Relaxed surfaces of Na2Nb3O6 (P63/mcm)

Miller indices refer to the conventional cell with roughly a = 5.1 Å, c = 11.8 Å. A slab's termination, or an adsorbate's site, needn't be the most stable one. Unless it was free, the lattice is the bulk crystal's, which may come from another functional.

A (0001) slab with CO added as an adsorbate (CNa12Nb18O37), relaxed in r2SCAN with the first 36 atoms held:
68
Lattice="0 8.8556 0 -7.6692 4.4278 0 0 0 26.4565" pbc="T T F"
Na -2.556 1.476 6.392
Na -5.113 5.904 6.392
Na 0 5.904 6.392
O -1.716 2.928 7.826
O -4.275 4.45 7.826
O -6.791 5.905 7.826
O -1.678 5.905 7.826
O -4.272 7.356 7.826
O -6.832 8.878 7.826
O -1.719 8.878 7.826
O -4.234 10.333 7.826
O -6.829 11.784 7.826
Nb -0.803 1.467 9.066
Nb -3.426 2.999 9.066
Nb -5.997 4.39 9.066
Nb -0.884 4.39 9.066
Nb -3.36 5.895 9.066
Nb -5.982 7.426 9.066
Nb -0.869 7.426 9.066
Nb -3.44 8.818 9.066
Nb -5.916 10.323 9.066
O -1.702 2.916 10.313
O -4.293 4.444 10.313
O -6.787 5.924 10.313
O -1.674 5.924 10.313
O -4.258 7.344 10.313
O -6.849 8.871 10.313
O -1.736 8.871 10.313
O -4.231 10.351 10.313
O -6.815 11.772 10.313
Na -2.556 1.476 11.975
Na -5.113 2.952 11.982
Na 0 2.952 11.982
Na -5.113 5.904 11.975
Na 0 5.904 11.975
Na -2.556 7.38 11.982
O -0.853 1.51 13.64
O -3.439 2.932 13.641
O -5.932 4.412 13.646
O -0.82 4.413 13.638
O -3.413 5.939 13.643
O -5.994 7.358 13.64
O -0.88 7.361 13.643
O -3.375 8.838 13.641
O -5.968 10.368 13.641
Nb -1.752 2.96 14.885
Nb -4.229 4.463 14.895
Nb -6.801 5.858 14.892
Nb -1.688 5.857 14.887
Nb -4.311 7.389 14.889
Nb -6.784 8.892 14.886
Nb -1.671 8.894 14.889
Nb -4.244 10.284 14.886
Nb -6.864 11.815 14.895
O -0.841 1.502 16.125
O -3.43 2.946 16.125
O -5.95 4.406 16.141
O -0.838 4.407 16.123
O -3.394 5.929 16.129
O -5.994 7.379 16.126
O -0.882 7.376 16.129
O -3.393 8.833 16.129
O -5.952 10.349 16.126
Na -0.01 2.969 17.58
Na -2.556 7.379 17.57
Na -5.087 11.763 17.59
C -6.16 4.789 18.914
O -6.725 5.765 19.104

A (0001) slab with CO added as an adsorbate (CNa12Nb18O37), relaxed in r2SCAN with the first 36 atoms held:
68
Lattice="0 8.8556 0 -7.6692 4.4278 0 0 0 26.4565" pbc="T T F"
Na -2.556 1.476 6.392
Na -5.113 5.904 6.392
Na 0 5.904 6.392
O -1.716 2.928 7.826
O -4.275 4.45 7.826
O -6.791 5.905 7.826
O -1.678 5.905 7.826
O -4.272 7.356 7.826
O -6.832 8.878 7.826
O -1.719 8.878 7.826
O -4.234 10.333 7.826
O -6.829 11.784 7.826
Nb -0.803 1.467 9.066
Nb -3.426 2.999 9.066
Nb -5.997 4.39 9.066
Nb -0.884 4.39 9.066
Nb -3.36 5.895 9.066
Nb -5.982 7.426 9.066
Nb -0.869 7.426 9.066
Nb -3.44 8.818 9.066
Nb -5.916 10.323 9.066
O -1.702 2.916 10.313
O -4.293 4.444 10.313
O -6.787 5.924 10.313
O -1.674 5.924 10.313
O -4.258 7.344 10.313
O -6.849 8.871 10.313
O -1.736 8.871 10.313
O -4.231 10.351 10.313
O -6.815 11.772 10.313
Na -2.556 1.476 11.975
Na -5.113 2.952 11.982
Na 0 2.952 11.982
Na -5.113 5.904 11.975
Na 0 5.904 11.975
Na -2.556 7.38 11.982
O -0.853 1.514 13.644
O -3.439 2.931 13.644
O -5.932 4.411 13.644
O -0.818 4.41 13.644
O -3.41 5.941 13.644
O -5.997 7.359 13.644
O -0.884 7.359 13.644
O -3.375 8.838 13.644
O -5.967 10.368 13.643
Nb -1.755 2.96 14.893
Nb -4.227 4.467 14.891
Nb -6.799 5.855 14.893
Nb -1.685 5.853 14.891
Nb -4.314 7.388 14.891
Nb -6.784 8.895 14.892
Nb -1.67 8.897 14.891
Nb -4.242 10.283 14.891
Nb -6.868 11.816 14.891
O -0.838 1.504 16.127
O -3.439 2.95 16.129
O -5.948 4.402 16.129
O -0.835 4.401 16.127
O -3.395 5.93 16.129
O -5.996 7.378 16.126
O -0.882 7.378 16.13
O -3.392 8.83 16.13
O -5.951 10.358 16.129
Na -7.668 7.38 17.624
Na -2.556 7.379 17.579
Na -5.113 11.807 17.579
C -7.635 7.436 20.264
O -7.612 7.479 21.404
